Relaxed structures from a DFT study of In on Hf's site next to interstitial H in HfO2 (P21/c)

They can include metastable forms, forms that only their symmetry keeps from distorting, and reference structures, such as a clean host or a free molecule. Many lattices were held, and may come from another functional. Learned potentials proposed many of the starting structures, and made any amorphous part.

A supercell with the defect (1 H, 47 Hf, 1 In and 96 O atoms), relaxed in r2SCAN:
145
Lattice="-4.2489 10.3633 -5.2169 4.2489 10.3633 5.2169 11.0918 -5.1816 -5.2374" pbc="T T T"
Hf 7.73 5.394 -8.933
O 6.162 6.52 -7.958
O 6.653 3.842 -7.731
O 6.659 9.028 -7.733
O 8.478 0.87 -7.036
O 8.462 6.04 -7.032
O 3.371 6.056 -7.024
O 8.487 11.215 -7.033
Hf 5.094 4.971 -6.756
Hf 5.084 10.147 -6.746
Hf 7.305 2.376 -6.318
Hf 2.178 7.567 -6.306
Hf 7.305 7.558 -6.324
O 9.026 -1.72 -6.041
O 3.913 3.462 -6.045
O 9.017 3.457 -6.029
O 3.914 8.632 -6.044
O 9.03 8.633 -6.045
O -1.232 8.652 -6.031
O 10.843 -3.922 -5.351
O 10.839 11.615 -5.355
O 0.622 11.665 -5.399
O 5.738 1.258 -5.35
O 10.843 1.252 -5.343
O 0.612 6.423 -5.336
O 5.742 6.438 -5.347
O 10.836 6.429 -5.327
O 5.72 11.637 -5.333
O 1.06 9.066 -5.152
O 6.224 3.93 -5.121
O 6.229 9.117 -5.127
O 8.041 1.726 -4.407
O 2.923 6.918 -4.41
O 8.045 6.913 -4.421
O -2.185 12.078 -4.418
O 8.033 12.095 -4.423
O 2.878 12.238 -4.311
Hf 4.651 2.812 -4.157
Hf 9.778 -2.364 -4.148
Hf 9.768 2.806 -4.143
Hf -0.48 7.978 -4.136
Hf 4.656 7.994 -4.142
Hf 9.769 7.987 -4.145
Hf -0.458 13.141 -4.137
Hf 4.8 13.219 -4.142
Hf 9.766 13.166 -4.15
H 2.462 12.946 -3.781
Hf 6.87 0.212 -3.706
Hf 11.992 0.206 -3.713
Hf 1.751 5.397 -3.708
Hf 6.871 5.409 -3.715
Hf 11.978 5.394 -3.707
In 1.722 10.464 -3.662
Hf 6.874 10.568 -3.698
Hf 11.979 10.575 -3.715
Hf 6.897 15.798 -3.699
O 8.598 -0.853 -3.422
O 3.48 4.318 -3.429
O 8.587 4.315 -3.426
O -1.656 9.485 -3.414
O 3.576 9.526 -3.434
O 8.599 9.502 -3.435
O 3.472 14.632 -3.42
O 8.602 14.69 -3.441
O 5.312 1.344 -2.758
O 10.423 1.329 -2.731
O 0.18 6.486 -2.729
O 5.301 6.519 -2.73
O 10.411 6.517 -2.729
O 0.134 11.706 -2.692
O 5.322 11.727 -2.727
O 10.414 11.696 -2.742
O 5.302 16.887 -2.727
O 5.794 -1.325 -2.513
O 0.678 3.838 -2.508
O 10.9 3.843 -2.51
O 5.787 3.855 -2.517
O 0.615 8.959 -2.473
O 5.825 9.032 -2.499
O 10.906 9.027 -2.513
O 0.708 14.194 -2.511
O 5.814 14.232 -2.517
O 2.499 0.874 -1.815
O 7.6 0.868 -1.757
O 2.494 6.045 -1.806
O 12.719 6.038 -1.802
O 7.612 6.05 -1.815
O 7.621 11.23 -1.809
O 2.508 16.419 -1.82
O 2.519 11.253 -1.738
Hf 4.22 -0.212 -1.525
Hf -0.891 4.966 -1.528
Hf 4.209 4.973 -1.529
Hf 9.331 4.972 -1.54
Hf -0.899 10.148 -1.521
Hf 9.34 10.15 -1.535
Hf 4.216 10.153 -1.526
Hf -0.88 15.314 -1.529
Hf 4.216 15.324 -1.525
Hf 6.412 2.405 -1.156
Hf 1.325 2.374 -1.094
Hf 11.572 2.365 -1.118
Hf 1.315 7.545 -1.082
Hf 6.439 7.562 -1.099
Hf 11.554 7.56 -1.104
Hf 1.312 12.718 -1.068
Hf 6.443 12.736 -1.089
Hf 1.317 17.919 -1.094
O 13.282 3.444 -0.839
O 3.044 3.464 -0.814
O 8.18 3.452 -0.803
O 3.043 8.632 -0.819
O 8.167 8.639 -0.82
O 3.036 13.834 -0.797
O 4.87 6.437 -0.118
O 9.987 6.444 -0.121
O 4.877 11.622 -0.112
O 0.252 3.927 0.108
O 5.379 3.923 0.104
O 10.517 3.952 0.092
O 0.244 9.104 0.124
O 5.358 9.103 0.107
O 10.478 9.114 0.1
O 0.24 14.29 0.113
O 5.363 14.284 0.096
O 0.238 19.469 0.11
O 2.069 6.899 0.815
O 7.193 6.897 0.794
O 12.299 6.932 0.799
O 2.053 12.1 0.84
O 7.189 12.083 0.792
O 2.059 17.254 0.793
Hf 3.785 7.992 1.079
Hf 8.907 7.994 1.077
Hf 3.785 13.169 1.083
Hf 6.006 5.413 1.511
Hf 6.005 10.577 1.515
O 2.624 4.302 1.799
O 2.612 9.498 1.797
O 7.726 9.495 1.791
O 2.608 14.676 1.805
O 4.439 6.509 2.487
O 4.432 11.691 2.494
O 4.921 9.026 2.712
Hf 3.358 10.15 3.694
